Relaxed structures from a DFT study of interstitial H in amorphous In-Ga-Zn oxide (In:Ga:Zn = 2:1:1)

They can include metastable forms and reference structures, such as a clean host or a free molecule. Learned potentials proposed many of the starting structures, and made any amorphous part.

A periodic cell (Ga18HIn36O99Zn18, charge -1), relaxed in r2SCAN:
172
Lattice="13.1901 0 0 0 13.1901 0 0 0 13.1901" pbc="T T T"
O 2.117 1.497 0.026
O 13.068 13.02 0.123
In 7.06 2.111 0.295
O 4.404 6.498 0.291
O 1.267 10.342 0.306
O 10.898 1.683 0.376
Ga 9.31 4.876 0.53
O 10.24 11.486 0.518
In 5.473 11.795 0.525
O 11.122 4.91 0.745
In 9.87 9.542 0.688
Zn 4.747 4.588 0.909
O 2.719 4.479 0.957
Zn 7.172 7.378 0.975
O 11.856 8.753 1.106
O 0.067 3.174 1.194
O 4.191 10.162 1.155
O 4.668 2.518 1.284
Ga 1.9 2.9 1.263
O 8.658 3.238 1.295
O 1.903 7.326 1.327
Zn 12.382 1.442 1.583
In 3.875 8.165 1.6
In 0.582 11.791 1.711
O 8.277 5.851 1.829
O 8.541 8.569 1.946
Zn 9.795 1.796 2.037
O 7.033 11.383 2.043
O 4.444 12.866 2.126
O 7.016 1.108 2.16
Ga 5.163 1.291 2.507
O 5.863 7.945 2.465
In 11.986 4.493 2.637
O 9.691 0.035 2.84
Zn 6.902 9.616 2.761
Ga 7.913 12.777 2.84
O 13.119 0.304 2.944
O 2.345 2.382 2.949
In 7.605 4.103 2.931
O 5.651 4.66 2.875
O 12.3 10.864 2.943
Ga 12.061 9.055 2.963
O 11.2 2.64 3.103
O 1.99 11.235 3.055
In 1.659 6.728 3.313
In 9.149 7.051 3.398
Ga 3.59 11.981 3.444
O 3.012 8.386 3.501
O 0.529 4.944 3.689
In 3.733 3.703 3.76
O 3.469 5.749 3.797
O 10.764 5.798 3.765
O 13.179 7.915 3.822
In 5.401 6.524 3.928
O 10.536 8.563 4.027
In 11.424 12.563 3.952
Zn 1.321 1.204 4.052
O 5.013 1.998 4.185
O 4.704 10.738 4.24
O 8.354 2.89 4.366
O 7.421 9.737 4.662
O 7.477 12.944 4.655
O 7.471 6.564 4.761
Zn 1.268 11.504 4.837
O 2.723 13.094 4.757
Zn 10.319 2.721 4.859
Ga 3.688 9.293 4.882
Zn 9.345 9.692 5.091
In 11.918 6.973 5.225
O 10.336 11.283 5.304
In 6.717 1.927 5.359
O 10.761 0.868 5.481
O 4.812 7.87 5.526
In 6.213 11.385 5.546
In 0.699 4.072 5.643
O 2.893 3.742 5.693
O 12.918 12.202 5.674
O 0.872 1.944 5.771
O 2.358 10.194 5.78
O 11.702 3.618 5.997
In 9.173 12.881 6.146
O 5.98 3.861 6.218
In 6.953 8.364 6.226
O 0.332 6.047 6.325
Zn 12.471 1.094 6.435
O 5.275 13.139 6.443
Zn 7.412 5.247 6.516
In 3.273 0.678 6.601
O 10.504 6.393 6.661
O 12.126 8.674 6.804
In 11.89 10.771 6.826
Ga 4.244 3.921 6.918
O 8.894 8.995 6.938
O 7.86 1.232 6.971
O 8.894 4.088 6.984
O 5.566 9.893 7.039
Ga 10.672 4.639 7.127
O 7.739 11.609 7.085
O 6.547 6.773 7.522
In 4.277 7.282 7.485
Zn 0.538 7.505 7.544
O 4.093 2.243 7.752
Zn 10.302 7.884 7.797
In 2.12 10.443 7.774
O 2.35 8.24 7.855
O 3.808 5.349 7.976
O 10.409 11.89 7.971
O 2.438 12.603 8.056
In 6.561 13.027 8.093
O 12.628 1.006 8.349
In 8.236 2.681 8.436
O 0.13 10.864 8.464
In 8.774 10.421 8.565
O 11.325 4.416 8.866
Zn 0.607 12.851 8.926
O 9.965 1.661 8.961
In 5.301 10.033 9.12
O 10.559 9.279 9.313
Ga 10.048 13.082 9.341
Ga 4.873 2.168 9.437
Zn 7.094 7.285 9.379
O 4.632 8.106 9.358
O 6.611 1.421 9.46
O 9.058 6.991 9.481
O 0.322 7.808 9.52
In 11.877 2.49 9.555
O 3.095 10.357 9.61
O 5.441 12.057 9.616
O 8.173 4.201 9.731
O 7.275 9.352 9.671
Zn 12.515 9.592 9.738
O 8.386 12.3 9.672
Zn 4.203 5.306 9.904
O 5.334 3.807 9.965
In 2.532 8.249 10.118
In 9.92 5.141 10.339
In 3.313 12.381 10.286
O 3.753 1.206 10.477
O 5.927 6.377 10.704
Ga 9.981 8.098 10.664
O 1.246 12.761 10.746
O 10.899 0.136 10.983
O 3.089 6.379 10.986
Ga 13.011 6.73 10.985
O 11.202 6.761 11.087
In 6.987 13.025 11.116
In 6.882 4.626 11.241
O 13.143 2.228 11.273
O 10.677 3.265 11.287
O 12.252 10.025 11.635
Zn 7.361 9.573 11.697
O 0.422 5.193 11.787
H 3.759 3.627 11.941
Ga 4.918 7.416 11.916
O 3.563 8.809 11.933
Ga 0.879 0.823 12.012
O 8.307 1.336 11.979
Ga 10.094 1.594 11.955
O 9.191 8.935 12.034
O 8.731 5.425 12.118
O 0.859 7.824 12.06
O 6.854 11.309 12.241
O 3.712 11.886 12.298
In 11.602 11.888 12.307
In 4.028 1.961 12.452
In 12.332 3.738 12.578
O 5.727 0.661 12.658
O 6.381 8.264 12.704
In 2.152 6.057 12.88
Ga 3.041 10.311 12.892
Ga 13.186 9.097 13.005
O 6.333 3.995 13.076

A periodic cell (Ga18HIn36O99Zn18, charge -1), relaxed in HSE06:
172
Lattice="13.1901 0 0 0 13.1901 0 0 0 13.1901" pbc="T T T"
O 2.117 1.496 0.016
O 13.085 12.986 0.118
In 7.045 2.106 0.276
O 4.405 6.509 0.286
O 1.277 10.33 0.338
O 10.869 1.564 0.395
Ga 9.311 4.865 0.521
O 10.199 11.444 0.542
In 5.469 11.776 0.532
O 11.123 4.888 0.732
In 9.871 9.502 0.682
O 2.725 4.462 0.869
Zn 4.741 4.573 0.876
Zn 7.166 7.373 0.983
O 11.848 8.766 1.121
O 4.205 10.125 1.13
Ga 1.903 2.907 1.244
O 0.069 3.174 1.174
O 4.705 2.5 1.264
O 8.653 3.229 1.273
O 1.934 7.298 1.342
Zn 12.368 1.468 1.606
In 3.874 8.151 1.621
In 0.589 11.795 1.724
O 8.293 5.837 1.835
O 8.544 8.55 1.945
Zn 9.774 1.773 2.033
O 7.025 11.379 2.047
O 7.042 1.107 2.144
O 4.471 12.865 2.148
Ga 5.194 1.294 2.503
O 5.857 7.936 2.472
In 11.973 4.512 2.625
Zn 6.922 9.608 2.764
Ga 7.913 12.767 2.839
O 9.69 0.021 2.875
O 13.116 0.307 2.945
O 2.369 2.41 2.928
In 7.591 4.091 2.883
O 5.653 4.66 2.882
Ga 12.054 9.061 2.976
O 12.317 10.867 2.955
O 11.185 2.663 3.07
O 2.004 11.293 3.069
In 1.656 6.739 3.32
In 9.145 7.047 3.402
O 3.002 8.395 3.511
Ga 3.601 12.021 3.48
O 0.507 4.971 3.673
O 10.772 5.825 3.75
In 3.746 3.705 3.781
O 3.473 5.75 3.772
O 13.171 7.917 3.827
In 5.4 6.522 3.929
Zn 1.333 1.238 4.044
O 10.523 8.567 4.022
In 11.436 12.559 3.963
O 5.048 2.007 4.178
O 4.695 10.762 4.272
O 8.348 2.937 4.355
O 7.43 9.739 4.664
O 7.473 12.943 4.652
Zn 10.331 2.728 4.837
O 7.463 6.593 4.758
O 2.735 13.136 4.788
Ga 3.684 9.307 4.883
Zn 1.276 11.518 4.852
Zn 9.356 9.702 5.104
In 11.914 6.972 5.222
O 10.342 11.297 5.323
In 6.741 1.988 5.359
O 10.749 0.872 5.478
O 4.799 7.874 5.522
In 6.237 11.377 5.549
In 0.666 4.104 5.623
O 0.776 2.019 5.694
O 2.873 3.765 5.685
O 12.914 12.2 5.68
O 2.369 10.212 5.8
O 11.656 3.661 5.985
In 9.159 12.896 6.112
O 5.946 3.877 6.202
In 6.957 8.363 6.215
O 0.322 6.06 6.322
Zn 12.454 1.125 6.44
Zn 7.379 5.251 6.524
O 5.299 13.083 6.479
In 3.348 0.609 6.641
O 10.519 6.401 6.669
O 12.123 8.698 6.802
In 11.892 10.79 6.841
Ga 4.215 3.913 6.917
O 8.884 8.998 6.941
O 7.852 1.249 6.957
O 8.857 4.109 7.031
O 5.611 9.891 7.029
Ga 10.638 4.648 7.139
O 7.769 11.625 7.082
O 6.535 6.788 7.51
In 4.273 7.275 7.464
Zn 0.528 7.521 7.551
O 4.097 2.23 7.744
Zn 10.312 7.904 7.784
O 2.352 8.24 7.846
In 2.105 10.438 7.786
O 3.803 5.354 7.962
O 10.417 11.866 8.005
O 2.443 12.586 8.057
In 6.594 13.018 8.104
O 12.66 1.043 8.349
In 8.252 2.663 8.452
O 0.131 10.869 8.471
In 8.776 10.418 8.558
O 11.289 4.386 8.875
Zn 0.623 12.87 8.928
O 9.972 1.636 8.966
In 5.313 10.032 9.089
O 4.643 8.11 9.318
O 10.547 9.258 9.322
O 6.615 1.412 9.449
Ga 4.885 2.17 9.433
Zn 7.072 7.298 9.372
Ga 10.038 13.062 9.358
O 9.028 6.962 9.495
O 0.345 7.838 9.545
In 11.866 2.48 9.567
O 3.116 10.353 9.589
O 5.453 12.042 9.605
O 7.277 9.364 9.666
O 8.373 12.292 9.673
O 8.189 4.128 9.796
Zn 12.5 9.616 9.765
O 5.338 3.817 9.936
Zn 4.193 5.312 9.895
In 2.562 8.241 10.085
In 3.333 12.364 10.296
In 9.908 5.124 10.35
O 3.791 1.181 10.469
O 5.905 6.381 10.706
Ga 9.959 8.069 10.655
O 1.285 12.785 10.735
O 10.876 0.118 11
O 3.05 6.375 10.965
O 11.201 6.746 11.05
Ga 13.01 6.746 10.989
In 6.985 13.012 11.123
In 6.868 4.639 11.235
O 13.131 2.213 11.28
O 10.688 3.252 11.319
Zn 7.372 9.579 11.698
O 12.249 10.078 11.66
O 0.424 5.201 11.768
H 3.842 3.58 11.923
Ga 4.926 7.429 11.933
O 3.552 8.796 11.907
Ga 0.874 0.81 12.016
O 8.298 1.322 11.981
Ga 10.084 1.588 11.97
O 9.2 8.921 12.031
O 8.729 5.428 12.119
O 0.811 7.815 12.114
O 6.843 11.308 12.247
O 3.714 11.858 12.3
In 11.554 11.913 12.367
In 4.027 1.918 12.451
In 12.36 3.754 12.56
O 5.728 0.64 12.659
O 6.399 8.257 12.695
In 2.147 6.077 12.868
Ga 3.039 10.287 12.89
Ga 13.167 9.127 13.012
O 6.356 4 13.069

A periodic cell (Ga18HIn36O99Zn18, charge -1), relaxed in r2SCAN:
172
Lattice="13.1901 0 0 0 13.1901 0 0 0 13.1901" pbc="T T T"
O 12.994 12.903 0.038
O 1.947 1.334 0.093
O 11.15 1.838 0.21
O 6.482 3.8 0.212
In 7.414 1.871 0.273
O 4.486 6.461 0.282
O 1.291 10.323 0.316
O 2.827 4.306 0.401
Ga 9.411 4.95 0.542
O 10.113 11.451 0.475
In 5.69 11.609 0.603
O 11.228 5.036 0.657
In 9.832 9.495 0.691
H 8.753 0.618 0.835
Zn 4.718 4.435 0.82
Zn 7.121 7.349 0.985
O 11.849 8.799 1.102
O 4.237 10.136 1.127
O 4.331 2.327 1.163
Ga 2.062 2.881 1.19
O 0.205 3.288 1.16
O 8.881 3.283 1.229
O 2.013 7.136 1.411
Zn 12.499 1.592 1.621
In 3.921 8.118 1.564
In 0.555 11.813 1.676
Zn 9.923 1.677 1.803
O 8.239 5.848 1.805
O 8.502 8.556 1.962
O 4.452 12.859 2.042
O 7.119 11.434 2.144
O 6.945 1.357 2.346
Ga 5.096 1.338 2.482
In 12.008 4.547 2.547
O 5.862 7.925 2.513
In 7.427 3.96 2.59
Zn 6.948 9.606 2.818
Ga 7.946 12.942 2.844
O 9.748 0.073 2.924
O 13.13 0.323 2.898
O 5.476 4.622 2.859
O 12.301 10.89 2.949
O 2.307 2.585 2.983
O 11.243 2.655 2.978
Ga 12.056 9.081 2.961
O 1.998 11.266 3.006
In 1.689 6.732 3.435
In 9.096 7.002 3.414
Ga 3.578 12.046 3.43
O 3.114 8.31 3.504
O 0.486 5.006 3.7
O 10.797 5.856 3.682
O 0.009 7.969 3.834
Zn 1.302 1.288 3.98
In 5.33 6.494 3.974
O 10.512 8.577 4.005
In 11.429 12.585 3.973
In 3.74 3.645 4.054
O 4.981 1.935 4.197
O 4.699 10.795 4.218
O 8.307 3.127 4.281
O 3.392 5.661 4.288
Zn 10.232 2.73 4.667
O 7.418 9.811 4.694
O 7.495 13.033 4.676
O 2.671 13.175 4.707
O 7.418 6.643 4.787
Zn 1.267 11.58 4.791
Ga 3.715 9.329 4.861
Zn 9.347 9.728 5.068
In 6.793 2.043 5.243
In 11.867 7.036 5.191
O 10.315 11.323 5.331
O 10.684 0.932 5.468
In 6.218 11.453 5.548
O 0.616 2.08 5.586
In 0.344 4.111 5.604
O 4.811 7.91 5.551
O 2.33 10.208 5.709
O 12.908 12.249 5.658
O 11.458 3.719 5.881
O 3.076 3.062 6.002
O 5.919 3.938 6.077
In 6.932 8.405 6.229
In 9.135 12.945 6.206
O 0.256 6.069 6.335
Zn 12.381 1.094 6.399
Zn 7.358 5.293 6.423
O 5.149 13.137 6.359
In 3.282 0.922 6.527
O 10.381 6.463 6.563
O 12.125 8.691 6.792
In 11.879 10.795 6.803
O 8.868 9.071 6.93
O 7.748 1.353 6.983
O 5.562 9.955 7.006
Ga 4.388 3.767 7.105
O 8.742 4.154 7.096
Ga 10.495 4.711 7.074
O 7.655 11.779 7.205
O 6.514 6.794 7.514
In 4.28 7.225 7.482
Zn 0.531 7.565 7.525
In 2.157 10.509 7.693
Zn 10.253 7.914 7.767
O 2.373 8.24 7.803
O 10.43 11.941 7.935
In 6.32 0.059 8.026
O 2.47 12.721 7.984
O 4.457 2.168 8.074
O 3.926 5.256 8.063
O 12.702 1.11 8.277
O 0.163 10.898 8.406
In 8.23 2.683 8.542
In 8.758 10.473 8.554
O 11.231 4.458 8.771
O 9.994 1.65 8.889
Zn 0.616 12.904 8.855
In 5.34 10.053 9.079
O 4.652 8.116 9.341
O 10.576 9.294 9.275
O 9.062 6.997 9.434
Zn 7.095 7.23 9.366
Ga 10.106 13.085 9.353
In 11.892 2.568 9.471
O 0.38 7.87 9.534
O 3.122 10.396 9.526
O 6.651 1.394 9.612
O 7.28 9.319 9.62
O 5.447 12.09 9.597
Zn 12.53 9.637 9.694
O 8.013 4.201 9.845
Ga 4.951 2.189 9.851
O 8.606 12.146 9.867
Zn 4.304 5.307 9.969
In 2.568 8.293 10.065
In 3.297 12.417 10.161
In 9.847 5.143 10.305
Ga 10.013 8.102 10.614
O 5.085 3.741 10.727
O 5.972 6.334 10.734
O 1.253 12.764 10.671
O 3.781 1.162 10.769
O 11.042 0.178 10.935
O 3.166 6.462 10.998
O 11.204 6.745 11.008
Ga 13.007 6.751 10.956
In 7.102 12.922 11.091
O 13.185 2.25 11.178
O 10.729 3.338 11.193
In 6.884 4.61 11.52
O 8.414 1.441 11.65
O 0.453 5.187 11.648
Zn 7.393 9.445 11.626
O 12.243 10.019 11.598
Ga 10.195 1.648 11.864
Ga 4.89 7.41 11.892
O 3.55 8.883 11.902
Ga 0.75 0.774 11.955
O 9.213 8.859 12.024
O 8.741 5.474 12.147
O 0.812 7.782 12.139
O 6.85 11.167 12.161
In 11.478 11.842 12.274
O 3.682 11.984 12.309
In 12.4 3.737 12.53
O 6.35 8.261 12.71
O 5.978 0.442 12.808
In 3.929 0.917 12.836
In 2.115 6.067 12.819
Ga 3.055 10.358 12.903
Ga 13.163 9.132 12.983

A periodic cell (Ga18HIn36O99Zn18, charge -1), relaxed in HSE06:
172
Lattice="13.1901 0 0 0 13.1901 0 0 0 13.1901" pbc="T T T"
O 1.912 1.329 0.058
O 6.403 3.885 0.125
O 4.422 6.512 0.243
O 11.062 1.613 0.349
In 7.226 1.947 0.288
O 1.324 10.302 0.324
O 2.777 4.363 0.417
Ga 9.375 4.852 0.545
O 10.024 11.367 0.504
O 11.192 4.974 0.679
In 9.843 9.402 0.684
In 5.753 11.607 0.67
Zn 4.671 4.494 0.813
Zn 7.14 7.272 0.966
O 4.191 2.317 1.085
O 11.856 8.791 1.109
O 4.269 10.14 1.063
H 8.112 0.223 1.204
Ga 2.098 2.87 1.167
O 8.83 3.174 1.179
O 0.205 3.284 1.152
O 2.026 7.172 1.422
In 3.924 8.148 1.56
Zn 12.499 1.616 1.662
In 0.6 11.816 1.664
O 8.247 5.741 1.837
O 8.545 8.424 1.946
Zn 9.926 1.75 1.97
O 4.57 12.887 2.095
O 7.155 11.233 2.166
O 6.768 1.874 2.328
Ga 5 1.454 2.47
In 12.038 4.583 2.546
O 5.856 7.851 2.483
In 7.368 3.917 2.622
Ga 8.141 12.732 2.684
Zn 6.982 9.451 2.836
O 9.901 0.051 2.91
O -0.001 0.33 2.885
O 5.414 4.652 2.859
O 12.353 10.891 2.923
O 2.32 2.611 2.98
Ga 12.073 9.093 2.96
O 2.071 11.306 2.965
O 11.273 2.732 3.054
In 1.709 6.771 3.431
In 9.117 6.934 3.419
Ga 3.631 12.086 3.445
O 3.162 8.319 3.508
O 0.495 5.058 3.692
O 10.825 5.839 3.737
O 0.024 7.987 3.843
Zn 1.331 1.303 4.003
In 5.31 6.487 3.98
O 10.527 8.561 3.994
In 11.54 12.59 4.016
In 3.708 3.674 4.093
O 4.907 1.922 4.236
O 4.724 10.809 4.223
O 8.312 3.157 4.322
O 3.368 5.683 4.342
O 7.558 13.013 4.497
Zn 10.216 2.797 4.718
O 7.459 9.766 4.692
Zn 1.314 11.529 4.748
O 2.698 13.178 4.714
O 7.428 6.634 4.77
Ga 3.762 9.34 4.864
Zn 9.389 9.719 5.08
In 6.781 1.998 5.169
In 11.88 7.08 5.204
O 10.334 11.336 5.325
O 10.687 0.959 5.463
O 0.59 2.172 5.535
In 6.291 11.457 5.476
In 0.357 4.181 5.588
O 4.833 7.911 5.551
O 12.956 12.152 5.612
O 2.376 10.197 5.713
O 3.089 3.042 6.028
O 11.496 3.641 6.039
O 5.932 3.923 6.051
In 9.146 12.956 6.115
In 6.952 8.4 6.229
O 0.249 6.093 6.344
O 5.257 13.149 6.316
Zn 7.363 5.275 6.391
In 3.384 0.907 6.494
Zn 12.245 1.498 6.456
O 10.456 6.452 6.612
O 12.124 8.722 6.791
In 11.893 10.828 6.81
O 7.771 1.356 6.922
O 8.885 9.064 6.937
O 5.632 9.982 6.963
Ga 4.418 3.753 7.096
O 8.768 4.187 7.129
O 7.713 11.792 7.128
Ga 10.524 4.722 7.162
O 6.523 6.793 7.489
In 4.283 7.208 7.455
Zn 0.525 7.595 7.538
In 2.137 10.53 7.673
Zn 10.282 7.933 7.772
O 2.376 8.238 7.789
O 2.497 12.738 7.932
In 6.398 0.038 8.01
O 4.532 2.143 8.038
O 3.935 5.251 8.027
O 10.441 11.93 7.968
O 12.702 1.222 8.278
O 0.171 10.925 8.403
In 8.243 2.681 8.495
In 8.767 10.483 8.528
Zn 0.635 12.985 8.757
O 9.974 1.645 8.948
O 11.211 4.441 8.871
In 5.351 10.073 9.016
Zn 7.082 7.266 9.338
O 4.666 8.143 9.272
O 10.572 9.287 9.289
Ga 10.076 13.072 9.373
O 9.041 6.969 9.464
O 3.139 10.413 9.467
O 5.451 12.098 9.542
O 6.708 1.375 9.61
In 11.847 2.555 9.562
O 0.387 7.912 9.554
O 7.281 9.349 9.603
Zn 12.522 9.688 9.723
Ga 5 2.17 9.816
O 8.537 12.167 9.815
O 8.063 4.107 9.901
Zn 4.247 5.306 9.95
In 2.599 8.308 10.006
In 3.29 12.431 10.102
In 9.831 5.133 10.368
O 5.103 3.75 10.628
Ga 9.999 8.087 10.607
O 1.263 12.846 10.58
O 3.829 1.151 10.73
O 5.934 6.358 10.693
O 10.972 0.147 10.983
O 3.125 6.482 10.958
O 11.202 6.745 11.007
Ga 13.005 6.775 10.954
In 7.077 12.904 11.112
O 13.121 2.233 11.238
O 10.697 3.306 11.322
In 6.854 4.657 11.46
O 0.451 5.207 11.638
Zn 7.387 9.453 11.627
O 12.226 10.061 11.632
O 3.563 8.901 11.836
Ga 0.725 0.737 11.939
O 8.403 1.271 11.916
Ga 4.889 7.438 11.872
Ga 10.177 1.613 11.969
O 9.209 8.855 12.011
O 8.715 5.463 12.178
O 0.775 7.777 12.174
O 6.795 11.162 12.16
O 3.6 11.993 12.239
In 11.403 11.847 12.361
In 12.436 3.776 12.54
O 6.383 8.21 12.692
O 5.92 0.423 12.82
In 3.876 0.869 12.785
In 2.116 6.122 12.814
Ga 3.071 10.362 12.859
Ga 13.165 9.16 12.987
O 13.024 12.814 13.185

A periodic cell (Ga18HIn36O99Zn18, charge -1), relaxed in r2SCAN:
172
Lattice="13.1901 0 0 0 13.1901 0 0 0 13.1901" pbc="T T T"
In 6.908 2.076 0.07
O 1.917 1.308 0.165
O 4.283 6.499 0.201
O 11.097 1.88 0.308
O 6.458 4.21 0.285
O 1.234 10.308 0.317
O 2.817 4.249 0.361
O 10.014 11.484 0.416
Ga 9.357 4.912 0.498
In 5.685 11.539 0.596
O 11.165 5.02 0.65
In 9.748 9.535 0.683
Zn 4.646 4.564 0.859
Zn 7.097 7.322 0.947
O 4.727 2.282 0.959
O 8.71 3.224 1.075
O 11.771 8.846 1.093
O 4.183 10.121 1.09
Ga 1.957 2.906 1.181
O 0.149 3.332 1.188
O 1.944 7.1 1.459
In 3.838 8.118 1.533
In 0.515 11.848 1.637
Zn 12.408 1.655 1.697
O 8.289 5.858 1.797
Zn 9.799 1.863 1.889
O 8.439 8.55 1.942
O 4.414 12.845 2.002
O 7.057 1.164 2.084
O 7.126 11.35 2.124
Ga 5.213 1.262 2.398
O 5.809 7.892 2.449
In 7.349 4.054 2.497
In 11.966 4.639 2.547
O 9.715 0.127 2.727
Ga 7.944 12.851 2.833
O 13.11 0.365 2.889
O 2.479 2.531 2.897
O 5.4 4.683 2.872
Ga 12.017 9.131 2.939
Zn 6.885 9.557 2.851
O 12.256 10.945 2.93
O 11.19 2.76 3.008
O 1.959 11.257 2.96
In 9.071 7.04 3.411
Ga 3.548 12.025 3.393
In 1.661 6.743 3.491
O 3.158 8.268 3.534
O 0.481 5.002 3.66
O 10.784 5.92 3.722
O 13.17 8.02 3.81
Zn 1.333 1.334 3.908
In 11.361 12.647 3.928
In 5.23 6.545 3.993
O 10.471 8.637 3.992
O 5.11 1.947 4.059
O 8.288 3.13 4.116
In 3.806 3.617 4.125
O 4.684 10.831 4.245
O 3.331 5.616 4.367
O 2.635 13.166 4.64
Zn 10.185 2.8 4.695
O 7.369 9.843 4.71
Zn 1.2 11.575 4.731
O 7.51 13.018 4.653
O 7.383 6.683 4.762
Ga 3.707 9.355 4.882
Zn 9.3 9.783 5.059
In 6.836 2.082 5.196
In 11.835 7.145 5.205
O 10.26 11.389 5.295
O 10.651 0.968 5.417
O 0.646 2.159 5.499
In 0.296 4.176 5.578
O 4.785 7.935 5.588
In 6.211 11.512 5.636
O 12.874 12.297 5.618
O 2.287 10.23 5.681
O 11.456 3.724 5.899
O 5.929 3.951 6.007
O 3.271 2.888 6.092
In 6.896 8.431 6.24
Zn 12.38 1.179 6.337
O 0.253 6.138 6.28
In 9.112 12.988 6.274
O 5.147 0.02 6.38
Zn 7.354 5.315 6.378
In 3.229 0.824 6.469
O 10.403 6.49 6.603
O 12.132 8.754 6.757
In 11.847 10.85 6.77
O 7.743 1.415 6.912
O 8.842 9.104 6.915
O 8.763 4.157 6.99
O 5.535 9.987 7.015
Ga 10.508 4.734 7.085
Ga 4.538 3.679 7.211
O 7.606 11.892 7.33
O 6.499 6.787 7.487
In 4.275 7.189 7.524
Zn 0.518 7.609 7.51
In 2.124 10.521 7.671
Zn 10.174 7.919 7.794
O 2.369 8.259 7.789
O 10.399 11.968 7.921
O 3.893 5.22 7.985
O 2.449 12.73 7.958
In 6.189 0.324 8.134
O 12.825 1.224 8.195
O 4.862 2.215 8.351
O 0.129 10.928 8.383
In 8.326 2.685 8.476
In 8.72 10.481 8.559
O 10.063 1.583 8.765
O 11.214 4.407 8.779
Zn 0.575 12.926 8.827
In 5.318 10.113 9.087
O 10.553 9.259 9.257
Zn 7.003 7.186 9.358
O 4.653 8.146 9.373
Ga 10.047 13.063 9.395
In 11.879 2.497 9.505
O 8.987 6.996 9.451
O 0.36 7.89 9.527
O 3.095 10.434 9.496
O 7.237 9.289 9.573
O 5.407 12.153 9.616
O 7.291 1.145 9.671
Zn 12.489 9.65 9.663
O 8.032 4.215 9.767
Zn 3.94 5.058 9.982
In 2.532 8.337 10.025
Ga 4.363 2.758 10.143
O 8.855 11.88 10.136
In 3.275 12.476 10.135
In 9.852 5.137 10.271
H 6.636 2.087 10.563
O 5.754 6.12 10.578
Ga 9.985 8.087 10.61
O 1.207 12.784 10.636
O 3.609 1.242 10.818
O 11.043 0.274 10.934
O 3.041 6.462 10.929
O 11.192 6.729 10.947
Ga 12.995 6.752 10.946
O 13.173 2.262 11.221
O 6.071 2.677 11.211
O 10.643 3.271 11.201
In 7.218 12.75 11.158
In 6.911 4.683 11.465
Zn 7.361 9.294 11.573
O 12.185 10.03 11.568
O 0.406 5.18 11.669
Ga 4.776 7.323 11.756
O 3.487 8.869 11.873
Ga 0.74 0.763 11.963
Ga 10.139 1.625 11.982
O 9.186 8.788 12.044
O 8.758 5.487 12.096
O 6.776 10.977 12.144
O 8.447 1.082 12.216
O 0.736 7.772 12.175
In 11.39 11.852 12.216
O 3.552 11.964 12.256
In 12.337 3.729 12.535
O 6.351 7.987 12.535
O 5.912 0.234 12.754
In 3.884 0.823 12.846
In 2.061 6.066 12.835
Ga 2.985 10.342 12.864
Ga 13.087 9.151 12.967
O 12.939 12.878 13.177
